Relaxed structures: amorphous Si24Ag20S56

A learned potential made each cell by melting and quenching, and DFT then relaxed it at 0 K.

A cell of the glass, with its volume free (20 Ag, 56 S and 24 Si atoms), relaxed in r2SCAN+rVV10:
100
Lattice="12.982 0 0 0 12.982 0 0 0 12.982" pbc="T T T"
Ag 2.287 7.309 0.021
S 4.775 6.73 0.227
Si 1.489 3.22 0.598
Si 9.424 7.916 0.576
S 2.128 0.096 0.947
Si 11.433 4.933 1.022
S 7.551 2.656 1.114
S 2.917 9.8 1.141
Ag 6.574 10.744 1.137
S 0.595 5.098 1.211
Ag 5.177 1.696 1.263
Si 9.464 2.031 1.54
S 12.526 10.617 1.831
S 10.717 6.807 1.855
Si 3.309 11.751 2.085
S 8.294 8.989 2.164
Si 1.919 1.729 2.383
Si 5.129 6.167 2.403
S 5.279 12.397 2.417
S 10.65 3.575 2.457
S 7.208 5.578 2.576
Si 1.385 9.794 2.631
S 9.46 0.322 2.865
S 3.569 5.097 3.047
S 12.928 1.215 3.213
Ag 10.344 9.835 3.216
S 5.296 8.076 3.413
Si 7.32 7.477 3.465
S 1.009 7.944 3.589
Ag 3.716 2.644 3.691
S 2.363 11.182 3.951
Si 9.229 0.98 4.879
S 8.294 2.951 4.895
S 12.683 4.232 5.046
Ag 0.309 12.193 5.128
Ag 5.605 12.635 5.057
Si 12.86 2.085 5.162
S 8.618 7.512 5.17
S 11.668 10.243 5.233
Si 0.03 8.607 5.396
S 5.026 1.995 5.687
S 5.445 10.224 5.781
Ag 10.311 4.163 5.871
Ag 7.961 9.836 5.913
S 8.163 12.5 5.882
S 11.064 1.16 6.035
S 6.175 5.185 6.25
S 11.978 7.013 6.272
S 1.387 1.405 6.424
Si 6.674 3.097 6.356
S 2.499 5.782 6.418
S 1.637 9.19 6.678
Ag 3.137 3.408 6.848
Si 0.469 5.464 6.755
Si 7.871 6.32 6.964
Ag 10.145 11.334 7.013
Si 5.064 10.8 7.698
S 9.472 5.353 7.848
S 3.179 11.796 7.904
S 7.348 2.505 8.314
S 7.077 7.69 8.323
Ag 0.042 2.097 8.39
Ag 3.388 7.1 8.359
Si 0.586 9.844 8.385
S 12.943 11.888 8.372
S 6.451 12.137 8.624
S 12.864 4.836 8.676
Ag 8.4 9.585 8.873
S 11.679 8.985 8.976
S 3.798 2.103 9.141
S 4.758 9.209 9.17
Ag 2.069 3.825 9.543
S 9.605 11.594 9.514
S 10.926 2.021 9.726
Si 5.699 2.586 9.712
Si 3.283 10.669 9.692
Si 11.575 11.021 9.805
Ag 9.265 6.848 9.864
S 1.675 9.409 10.149
Ag 12.385 6.74 10.239
S 6.032 4.527 10.705
S 2.812 5.991 10.664
Si 5.876 12.16 10.693
Ag 8.886 0.762 10.786
S 6.459 1.186 11.281
S 3.825 11.938 11.288
Si 11.506 2.521 11.629
S 12.541 11.515 11.637
S 0.668 2.454 11.719
S 7.102 10.796 11.723
Si 4.255 5.071 11.817
S 10.781 4.545 12.006
S 8.261 6.945 12.131
Ag 6.099 8.569 12.085
S 12.954 7.91 12.46
Ag 7.998 4.487 12.573
S 10.065 9.707 12.599
Si 12.168 9.785 12.844
S 3.607 3.338 12.906
S 10.591 1.076 12.95

A cell of the glass, with its volume free (20 Ag, 56 S and 24 Si atoms), relaxed in r2SCAN+rVV10:
100
Lattice="13.0974 0 0 0 13.0974 0 0 0 13.0974" pbc="T T T"
S 7.18 1.889 0.333
S 10.901 5.028 0.363
S 4.097 9.706 0.369
Si 2.035 6.049 0.607
S 10.715 8.608 0.694
Si 11.914 6.813 0.893
S 7.046 7.98 1.235
S 10.186 0.884 1.417
S 1.42 4.168 1.369
Si 12.1 1.618 1.462
S 0.635 0.199 1.643
Si 5.837 9.588 1.731
S 6.861 11.505 1.772
S 4.96 3.746 1.971
Si 6.898 2.886 2.185
Si 3.221 8.901 2.161
S 3.074 6.799 2.311
S 1.394 9.922 2.468
Ag 6.357 5.984 2.559
Ag 8.921 8.948 2.593
S 8.388 4.219 2.729
S 3.796 12.904 2.661
S 12.325 6.535 2.969
S 11.997 2.968 3.146
Si 0.249 4.635 3.072
Si 5.81 12.623 3.261
S 4.762 9.276 3.553
Ag 9.175 0.261 3.658
S 6.912 1.322 3.76
Ag 3.387 3.328 3.796
S 9.038 10.763 4.285
Si 1.156 9.977 4.584
S 11.713 0.025 4.677
Ag 9.735 3.66 4.685
S 12.147 9.561 4.716
Si 3.554 12.78 4.776
S 1.313 4.558 4.894
S 8.57 7.23 5.007
S 5.795 5.01 5.078
Si 10.884 11.2 5.201
S 5.484 11.912 5.268
S 2.159 8.33 5.53
S 1.753 11.842 5.497
S 3.437 1.582 5.639
Ag 3.43 5.594 5.744
Ag 5.862 2.585 5.98
S 11.27 5.33 6.096
Si 6.948 6.376 6.143
Ag 7.617 10.02 6.254
Ag 0.036 3.155 6.442
S 9.463 1.942 6.586
Si 11.013 0.537 6.658
Si 9.716 6.527 6.694
S 5.793 8.122 6.663
S 10.452 11.644 7.227
Ag 1.862 1.153 7.416
Si 1.654 8.683 7.593
S 8.097 5.567 7.762
S 10.169 8.354 7.818
S 12.553 1.265 7.949
S 0.248 10.218 8.003
Ag 10.753 3.7 8.123
S 3.908 5.598 8.255
S 0.431 7.029 8.258
S 6.384 1.645 8.357
Si 4.8 7.483 8.501
S 7.018 11.186 8.584
Si 12.089 8.599 8.696
S 3.329 9.054 8.821
Ag 8.833 1.744 9.104
S 3.816 12.391 9.314
Si 5.907 12.928 9.285
S 2.562 2.527 9.485
Ag 5.069 3.405 9.639
S 11.851 5.078 9.964
Ag 2.056 6.225 10.028
S 6.128 7.746 10.077
S 9.938 12.584 10.05
Ag 11.482 1.831 10.285
Ag 0.701 3.726 10.434
Si 8.135 11.574 10.408
Si 2.749 0.708 10.514
S 11.818 9.281 10.713
Ag 6.246 5.429 11.022
S 9.113 6.838 11.023
S 0.955 12.693 11.006
S 9.117 3.396 11.12
S 6.603 12.766 11.304
Si 10.343 5.127 11.408
Si 10.042 8.609 11.706
S 8.37 9.97 11.827
Ag 4.549 7.739 11.982
S 3.241 5.587 12.076
Ag 10.046 0.123 12.308
Ag 4.866 3.441 12.387
S 3.261 1.203 12.56
S 12.73 2.3 12.558
Si 7.435 3.927 12.556
Si 1.155 0.774 12.774
S 0.553 7.336 12.88

A cell of the glass, with its volume free (20 Ag, 56 S and 24 Si atoms), relaxed in r2SCAN+rVV10:
100
Lattice="13.085 0 0 0 13.085 0 0 0 13.085" pbc="T T T"
Si 7.965 9.295 0.045
S 11.286 0.875 0.099
S 7.308 1.811 0.295
S 1.194 2.713 0.324
S 9.364 10.8 0.462
Si 8.992 6.039 0.791
S 4.345 3.817 0.964
Si 0.889 12.213 1.064
Ag 1.881 7.004 1.205
S 12.814 8.215 1.209
Si 13.049 1.253 1.268
S 2.991 11.804 1.426
S 4.287 7.48 1.497
S 8.117 7.838 1.599
Si 2.578 3.225 1.882
Ag 9.014 2.538 2.08
S 9.829 4.878 2.285
Ag 5.887 5.318 2.26
S 12.542 11.469 2.426
Ag 11.827 6.287 2.548
Ag 3.232 9.463 2.621
S 1.572 4.877 2.812
Si 12.548 9.384 2.93
S 12.519 2.117 3.118
Ag 9.675 11.034 3.125
Si 3.602 13.017 3.142
S 9.504 0.394 3.333
S 5.728 12.835 3.276
S 2.804 1.842 3.475
S 10.771 8.959 3.934
S 1.19 9.366 4.219
S 5.301 9.536 4.269
Si 11.22 0.932 4.381
S 6.339 6.331 4.437
S 7.501 3.133 4.87
Si 5.081 11.521 4.856
Si 1.53 4.99 4.991
S 12.69 6.085 5.026
S 3.033 12.14 4.988
Ag 7.426 8.512 5.289
S 2.748 6.726 5.538
Si 0.878 7.712 5.529
S 12.293 12.553 5.542
Si 7.375 5.102 5.734
S 10.906 2.579 5.753
S 9.45 5.71 5.941
Ag 10.913 10.405 6.073
Si 8.881 2.197 6.205
S 1.914 3.469 6.239
S 8.504 0.104 6.364
Ag 0.777 1.294 6.352
Ag 4.655 8.401 6.434
S 5.828 11.479 6.849
S 8.942 9.055 7.152
S 0.132 8.713 7.274
S 6.194 5.122 7.548
Si 9.736 7.095 7.528
S 5.539 1.77 7.559
Si 6.822 0.084 7.664
Ag 11.58 12.642 7.867
S 8.849 2.942 8.21
S 2.068 0.222 8.304
Si 11.98 7.239 8.278
Si 6.764 3.288 8.466
S 12.709 5.237 8.584
Ag 3.469 11.383 8.713
S 4.715 9.264 8.754
S 2.605 6.768 8.866
Ag 7.369 9.895 9.013
S 9.018 6.11 9.297
S 2.702 3.55 9.646
S 7.299 12.46 9.61
Si 1.394 5.295 9.854
Si 2.033 1.487 9.974
S 11.565 8.454 10.038
Si 3.753 7.985 10.14
S 10.894 12.141 10.14
Ag 9.286 1.001 10.176
S 13.024 1.801 10.45
S 6.234 3.281 10.53
Ag 5.143 12.958 10.494
Si 9.843 7.4 10.745
S 8.14 8.613 11.112
S 9.769 3.233 11.232
S 5.168 6.866 11.286
Si 12.221 0.052 11.417
S 3.104 0.509 11.53
S 2.919 9.164 11.729
S 0.881 5.805 11.799
Ag 12.102 4.062 11.924
Si 7.874 3.33 11.991
S 0.474 11.553 12.112
Ag 3.283 5.283 12.343
S 10.581 6.492 12.501
Ag 4.855 1.832 12.596
Ag 11.571 9.883 12.728
Si 4.652 8.396 12.755
Ag 8.464 12.89 12.791
S 7.295 5.201 12.927
S 5.979 10.101 12.975

A cell of the glass, with its volume free (20 Ag, 56 S and 24 Si atoms), relaxed in r2SCAN+rVV10:
100
Lattice="12.9904 0 0 0 12.9904 0 0 0 12.9904" pbc="T T T"
Ag 9.09 12.39 0.099
S 0.681 12.8 0.233
Ag 3.427 8.318 0.388
S 8.608 1.774 0.596
S 8.253 8.037 0.552
S 0.875 9.349 0.611
Ag 5.778 6.607 0.736
Si 10.33 8.592 0.665
Ag 12.944 5.995 0.822
Si 5.277 11.316 0.766
Si 1.868 11.186 0.872
S 12.602 3.449 1.075
S 10.375 10.607 1.349
S 3.018 3.458 1.416
S 4.991 0.279 1.645
Ag 1.338 1.553 1.845
Ag 11.836 12.83 1.91
S 11.212 7.332 2.106
S 5.758 9.994 2.25
Ag 8.109 10.615 2.333
Ag 5.277 2.782 2.413
Si 8.913 2.32 2.594
S 9.676 4.386 2.672
S 6.143 5.175 2.652
Ag 2.087 5.27 2.819
S 3.455 7.424 2.8
Si 11.607 3.456 2.892
Ag 12.557 9.452 2.87
S 2.477 11.074 2.929
Ag 8.814 6.813 3.121
Si 3.764 12.757 3.36
S 10.803 1.538 3.498
S 7.31 2.067 3.868
Si 5.069 6.497 3.856
S 2.691 1.436 3.96
S 0.094 4.365 4.215
Ag 1.52 7.739 4.181
S 6.758 7.916 4.192
Ag 0.489 0.149 4.29
S 11.932 11.121 4.597
Ag 7.689 4.342 4.906
S 5.024 12.113 5.029
S 9.756 8.669 5.25
S 8.676 12.07 5.415
S 4.272 5.522 5.596
S 3.906 9.063 5.726
S 12.916 7.804 5.928
Si 10.323 10.729 5.862
Si 7.876 7.998 5.995
Si 12.784 3.944 6.347
S 10.664 4.379 6.3
S 0.069 1.813 6.449
S 1.712 11.76 6.512
Si 3.5 7.203 6.727
Si 3.772 12.351 6.732
S 7.821 5.946 6.82
S 6.959 1.73 6.989
Si 8.443 0.225 7.219
S 7.216 9.543 7.239
S 3.471 1.357 7.413
Si 1.225 7.082 7.353
Si 5.113 9.385 7.448
Si 1.479 0.624 7.642
S 1.064 4.892 7.743
S 10.369 0.893 7.807
Si 9.677 5.43 7.869
S 10.924 10.505 7.952
S 4.606 11.224 8.397
S 4.777 7.518 8.454
S 10.623 7.202 8.591
S 5.453 4.037 8.751
Ag 0.662 10.533 8.914
Si 6.682 2.322 9.018
S 7.938 12.109 8.96
Si 10.075 12.158 9.056
S 0.973 8.056 9.258
S 0.932 0.018 9.546
Si 9.519 4.282 9.882
S 8.431 2.508 10.228
S 8.426 9.2 10.293
S 5.472 1.198 10.373
Ag 12.063 1.475 10.369
Si 4.602 3.139 10.502
S 11.519 3.875 10.479
Si 9.64 7.474 10.496
Ag 3.146 7.937 10.518
Ag 0.014 5.93 10.743
S 2.525 3.078 10.859
S 10.794 12.253 11.007
S 8.6 5.75 11.158
S 5.495 7.98 11.726
S 11.302 8.07 11.748
Ag 12.535 10.532 11.652
Si 7.181 9.174 12.022
S 5.235 4.388 12.104
S 6.827 11.305 12.195
S 2.051 6.171 12.352
Si 3.126 4.334 12.527
S 3.552 11.027 12.501
Ag 10.658 2.74 12.638

A cell of the glass, with its volume free (20 Ag, 56 S and 24 Si atoms), relaxed in r2SCAN+rVV10:
100
Lattice="13.0747 0 0 0 13.0747 0 0 0 13.0747" pbc="T T T"
Ag 5.625 0.191 0.027
S 4.055 2.403 0.023
S 7.65 6.106 0.126
Si 0.383 8.813 0.31
S 2 10.154 0.333
Si 7.083 10.246 0.481
Ag 10.169 1.366 0.553
S 0.98 0.614 1.202
S 8.855 9.198 1.193
Ag 11.823 11.88 1.352
Si 8.423 7.198 1.806
S 5.402 10.303 1.788
Si 4.352 3.189 1.946
S 6.51 3.616 1.988
S 0.569 4.075 1.988
S 12.273 9.23 2.047
Ag 9.01 12.197 2.144
S 3.888 5.296 2.406
S 6.121 0.546 2.601
Si 1.214 2.214 2.658
S 10.415 2.598 2.725
S 10.092 6.428 2.909
S 6.666 7.288 3.019
Ag 8.188 1.692 3.069
Si 5.903 5.312 3.113
Si 6.007 11.67 3.337
S 3.232 2.095 3.435
S 2.128 8.024 3.515
S 10.952 12.231 3.683
Si 0.343 9.167 3.833
Ag 1.55 5.255 3.919
Si 11.126 1.207 4.151
S 0.963 11.17 4.228
S 7.703 11.019 4.304
S 0.198 1.661 4.526
S 4.202 11.522 4.488
Ag 12.403 3.984 5.031
S 6.274 4.347 5.013
Si 10.323 7.164 4.979
Ag 8.742 3.657 5.287
S 12.185 8.355 5.345
S 4.648 7.349 5.543
Si 2.47 7.636 5.608
Ag 8.207 0.043 5.693
Ag 6.644 9.081 5.676
Ag 10.493 10.632 5.685
S 10.188 1.587 6.016
S 10.598 5.304 5.99
S 9.084 8.415 6.054
S 1.487 5.981 6.344
Si 1.322 11.107 6.329
Si 4.547 12.186 6.45
S 5.771 0.91 6.509
Si 5.39 5.6 6.528
S 2.352 9.313 6.901
S 2.569 12.688 7.114
S 4.041 4.15 7.299
S 12.551 11.322 7.336
Ag 12.183 0.639 7.539
S 5.433 10.598 7.611
S 8.936 11.618 7.723
S 6.869 6.415 7.762
Ag 12.023 4.912 8.087
S 0.157 2.764 8.17
S 7.636 2.96 8.34
Si 6.14 1.416 8.573
Si 7.175 11.264 8.707
Ag 1.505 6.675 8.932
Ag 10.46 9.134 9.102
Si 7.191 4.882 9.203
Si 4.086 3.908 9.399
S 12.044 6.93 9.529
Ag 13.001 10.182 9.628
Ag 10.822 11.87 9.624
S 4.36 1.829 9.665
S 6.834 13.009 9.924
S 8.93 5.762 10.012
S 2.073 9.02 9.969
S 7.267 9.471 9.984
Si 0.848 2.662 10.111
S 2.238 4.424 10.359
S 5.522 4.992 10.538
S 1.556 0.751 10.761
Ag 9.382 10.4 11.355
S 4.437 11.229 11.376
Si 12.132 7.041 11.608
Si 5.889 9.662 11.645
Si 3.112 9.519 11.659
S 12.641 3.072 11.783
S 8.806 2.955 12.041
Si 9.109 5.02 12.028
S 11.846 9.142 12.03
S 4.594 8.016 12.056
S 11.517 12.862 12.114
Ag 6.37 2.909 12.245
Si 0.1 1.06 12.324
S 10.985 5.685 12.804
S 0.903 6.832 12.771
Ag 2.033 4.019 13.014
S 8.012 12.058 12.958

A cell of the glass, with its volume free (20 Ag, 56 S and 24 Si atoms), relaxed in r2SCAN+rVV10:
100
Lattice="12.9543 0 0 0 12.9543 0 0 0 12.9543" pbc="T T T"
Ag 5.806 2.961 0.072
S 2.056 7.178 0.301
Ag 11.515 7.891 0.349
S 6.01 0.574 0.438
S 10.828 5.201 0.466
Ag 8.472 0.243 0.861
S 7.568 5.036 0.979
S 10.098 11.308 0.959
Si 7.242 7.196 1.107
S 12.042 2.119 1.231
S 6.709 10.245 1.34
Si 1.246 2.239 1.396
S 9.19 8.062 1.549
S 3.507 10.239 1.456
S 2.142 0.417 1.738
Ag 0.326 5.786 1.834
Si 2.094 8.704 1.814
S 0.077 9.521 1.883
S 4.458 5.72 2.009
Si 8.746 10.155 2.053
Ag 4.432 0.852 2.59
S 1.691 3.842 2.804
S 9.044 1.798 2.872
Si 5.192 10.314 2.856
Si 5.901 6.948 2.998
Si 11.13 1.737 3.083
Ag 8.224 4.01 3.473
Ag 1.185 11.911 3.501
S 2.155 7.644 3.625
Si 3.649 4.588 3.684
S 5.211 2.981 3.752
S 11.846 6.879 3.797
Si 0.21 8.535 3.834
S 11.71 12.842 4.024
Ag 7.652 12.889 3.966
Ag 9.386 7.086 4.105
S 8.784 10.529 4.134
S 5.225 11.934 4.111
S 5.174 8.611 4.17
S 7.121 6.025 4.443
S 11.934 3.005 4.656
S 0.437 10.074 5.202
Ag 10.904 10.412 5.308
Ag 7.403 8.804 5.405
Si 11.747 1.2 5.732
Ag 11.486 5.393 5.81
Si 5.168 2.55 5.886
Ag 3.438 5.642 5.86
S 3.443 1.234 6.048
S 9.102 4.222 6.102
S 6.886 1.275 6.246
S 1.413 4.024 6.736
S 9.99 0.722 6.842
Si 8.633 2.382 6.923
S 0.333 0.636 7.092
S 5.197 4.195 7.146
Ag 7.185 5.907 7.149
S 3.111 7.834 7.061
S 9.064 7.84 7.102
Si 1.946 2.041 7.314
Ag 0.771 8.931 7.619
S 12.397 6.524 7.854
S 11.356 10.322 7.865
S 7.83 10.986 7.855
Si 9.443 9.578 8.223
Ag 9.934 5.721 8.428
Si 0.739 5.043 8.512
S 1.999 11.17 8.451
S 8.594 3.066 8.947
Si 3.554 7.229 8.951
S 5.734 7.087 9.101
S 2.56 1.796 9.343
Ag 12.169 12.136 9.289
Ag 4.563 3.405 9.382
S 12.533 3.64 9.673
S 2.406 5.6 9.788
S 6.066 1.195 9.963
Si 7.963 11.146 9.961
Si 8.11 1.647 10.417
S 9.15 9.406 10.389
Si 2.437 10.89 10.378
S 3.19 8.731 10.64
S 9.194 12.776 10.617
Si 0.85 2.153 10.676
S 8.528 5.896 10.723
S 6.136 10.839 10.95
Si 6.348 6.181 10.994
S 12.454 7.508 10.959
S 12.645 0.578 11.215
S 5.043 4.655 11.463
Si 5.441 12.766 11.505
Si 1.23 8.357 11.64
S 3.347 12.419 11.617
Ag 11.183 10.408 11.711
Ag 12.768 4.985 11.925
S 0.891 10.455 11.902
S 8.951 2.561 12.188
S 6.221 7.844 12.329
S 1.766 3.174 12.398
Si 9.074 4.725 12.444
